Relaxed structures: Pnma Co2Si(001) on Fm-3m MgS(100)

3 cells of Co2Si(001) on 4 of MgS(100), with [010] along [011]; the film is strained by +1.8% and +0.1% in the plane and −0.4% along its normal. The learned potential PET-MAD placed the film on the substrate, for up to three pairs of terminations. DFT then relaxed up to 6 Å on each side of the interface, with the rest of the substrate held and the rest of the film rigid, and the same atoms of each slab alone.

The interface (48 Co, 28 Mg, 28 S and 24 Si atoms), relaxed in r2SCAN+rVV10:
128
Lattice="3.6629 0 0 0 14.6518 0 0 0 44.8" pbc="T T F"
S 1.83 1.828 7.236
S 1.83 5.491 7.236
S 1.83 9.153 7.236
S 1.83 12.816 7.236
Mg 3.66 -0.001 7.419
Mg 3.66 3.662 7.419
Mg 3.66 7.325 7.419
Mg 3.66 10.988 7.419
Mg 1.831 1.831 9.847
Mg 1.831 5.494 9.847
Mg 1.831 9.156 9.847
Mg 1.831 12.819 9.847
S 3.662 3.66 9.927
S 3.662 7.323 9.927
S 3.662 10.986 9.927
S 3.662 14.649 9.927
Mg 0 0 12.491
S 1.831 1.831 12.491
Mg 0 3.663 12.491
S 1.831 5.494 12.491
Mg 0 7.326 12.491
S 1.831 9.157 12.491
Mg 0 10.989 12.491
S 1.831 12.82 12.491
S 0 0 15.081
Mg 1.831 1.831 15.081
S 0 3.663 15.081
Mg 1.831 5.494 15.081
S 0 7.326 15.081
Mg 1.831 9.157 15.081
S 0 10.989 15.081
Mg 1.831 12.82 15.081
Mg 0 0 17.671
S 1.831 1.831 17.671
Mg 0 3.663 17.671
S 1.831 5.494 17.671
Mg 0 7.326 17.671
S 1.831 9.157 17.671
Mg 0 10.989 17.671
S 1.831 12.82 17.671
Mg 1.831 1.81 20.237
Mg 1.831 5.535 20.235
Mg 1.831 9.158 20.242
S 0 11 20.238
Mg 1.831 12.85 20.221
S 0 0.059 20.293
S 0 3.667 20.287
S 0 7.297 20.305
S 1.831 12.848 22.712
Mg 3.662 3.666 22.818
S 1.831 9.195 22.76
S 1.831 5.421 22.931
Mg 3.662 11.049 22.914
S 1.831 1.917 23.001
Mg 3.662 7.418 23.151
Mg 3.662 14.564 23.168
Co 1.831 3.648 24.722
Co 1.831 13.352 24.936
Co 1.831 8.631 24.969
Si 1.831 6.053 25.241
Si 1.831 0.988 25.282
Si 1.831 10.857 25.402
Co 3.662 2.348 25.937
Co 3.662 7.176 25.936
Co 3.662 12.03 26.002
Co 3.662 4.771 26.249
Co 3.662 14.561 26.249
Co 3.662 9.661 26.41
Si 1.831 3.589 27.068
Si 1.831 8.424 27.187
Si 1.831 13.365 27.171
Co 1.831 1.292 27.491
Co 1.831 6.111 27.49
Co 1.831 11.059 27.581
Co 3.662 2.937 28.335
Co 3.662 7.799 28.357
Co 3.662 12.73 28.357
Si 3.662 0.622 28.606
Si 3.662 5.486 28.61
Si 3.662 10.399 28.657
Co 1.831 4.331 29.397
Co 1.831 9.21 29.427
Co 1.831 14.12 29.418
Co 1.831 1.91 29.862
Co 1.831 6.78 29.862
Co 1.831 11.684 29.892
Si 3.662 3.082 30.644
Si 3.662 7.966 30.644
Si 3.662 12.85 30.644
Co 3.661 0.496 30.918
Co 3.661 5.38 30.918
Co 3.661 10.264 30.918
Co 1.83 3.704 31.827
Co 1.83 8.588 31.827
Co 1.83 13.472 31.827
Si 1.83 1.116 32.099
Si 1.83 6 32.099
Si 1.83 10.884 32.099
Co 3.662 2.28 32.863
Co 3.662 7.163 32.863
Co 3.662 12.047 32.863
Co 3.661 4.719 33.304
Co 3.661 9.603 33.304
Co 3.661 14.487 33.304
Si 1.83 3.587 34.114
Si 1.83 8.471 34.114
Si 1.83 13.355 34.114
Co 1.829 1.283 34.388
Co 1.829 6.167 34.388
Co 1.829 11.051 34.388
Co 3.66 2.94 35.228
Co 3.66 7.824 35.228
Co 3.66 12.708 35.228
Si 3.661 0.593 35.486
Si 3.661 5.477 35.486
Si 3.661 10.361 35.486
Co 1.827 4.331 36.392
Co 1.827 9.215 36.392
Co 1.827 14.099 36.392
Co 1.83 1.926 36.756
Co 1.83 6.81 36.756
Co 1.83 11.694 36.756
Si 3.66 3.205 37.504
Si 3.66 8.088 37.504
Si 3.66 12.973 37.504
Co 3.661 0.673 37.661
Co 3.661 5.557 37.661
Co 3.661 10.441 37.661

The strained slab of Pnma Co2Si(001) alone (48 Co and 24 Si atoms), relaxed in r2SCAN+rVV10:
72
Lattice="3.6629 0 0 0 14.6518 0 0 0 25.6" pbc="T T F"
Co 1.83 3.652 6.458
Co 1.83 8.536 6.458
Co 1.83 13.42 6.458
Si 1.83 1.132 6.624
Si 1.83 6.016 6.624
Si 1.83 10.9 6.624
Co 3.662 2.353 7.409
Co 3.662 7.237 7.409
Co 3.662 12.121 7.409
Co 3.662 4.846 7.715
Co 3.662 9.73 7.715
Co 3.662 14.614 7.715
Si 1.83 3.663 8.641
Si 1.83 8.546 8.641
Si 1.83 13.43 8.641
Co 1.83 1.318 8.915
Co 1.83 6.202 8.915
Co 1.83 11.086 8.915
Co 3.662 2.969 9.779
Co 3.662 7.853 9.779
Co 3.662 12.737 9.779
Si 3.662 0.66 10.036
Si 3.662 5.543 10.036
Si 3.662 10.428 10.036
Co 1.83 4.39 10.854
Co 1.83 9.274 10.854
Co 1.83 14.158 10.854
Co 1.831 1.947 11.293
Co 1.831 6.831 11.293
Co 1.831 11.715 11.293
Si 3.662 3.13 12.07
Si 3.662 8.013 12.07
Si 3.662 12.897 12.07
Co 3.661 0.544 12.344
Co 3.661 5.428 12.344
Co 3.661 10.312 12.344
Co 1.83 3.752 13.253
Co 1.83 8.636 13.253
Co 1.83 13.52 13.253
Si 1.83 1.164 13.524
Si 1.83 6.048 13.524
Si 1.83 10.932 13.524
Co 3.662 2.327 14.289
Co 3.662 7.211 14.289
Co 3.662 12.095 14.289
Co 3.661 4.767 14.73
Co 3.661 9.651 14.73
Co 3.661 14.535 14.73
Si 1.83 3.635 15.54
Si 1.83 8.519 15.54
Si 1.83 13.403 15.54
Co 1.829 1.331 15.814
Co 1.829 6.215 15.814
Co 1.829 11.098 15.814
Co 3.66 2.988 16.654
Co 3.66 7.872 16.654
Co 3.66 12.756 16.654
Si 3.661 0.641 16.912
Si 3.661 5.525 16.912
Si 3.661 10.409 16.912
Co 1.827 4.379 17.817
Co 1.827 9.263 17.817
Co 1.827 14.147 17.817
Co 1.83 1.974 18.182
Co 1.83 6.858 18.182
Co 1.83 11.742 18.182
Si 3.66 3.252 18.93
Si 3.66 8.136 18.93
Si 3.66 13.02 18.93
Co 3.661 0.721 19.086
Co 3.661 5.605 19.086
Co 3.661 10.489 19.086
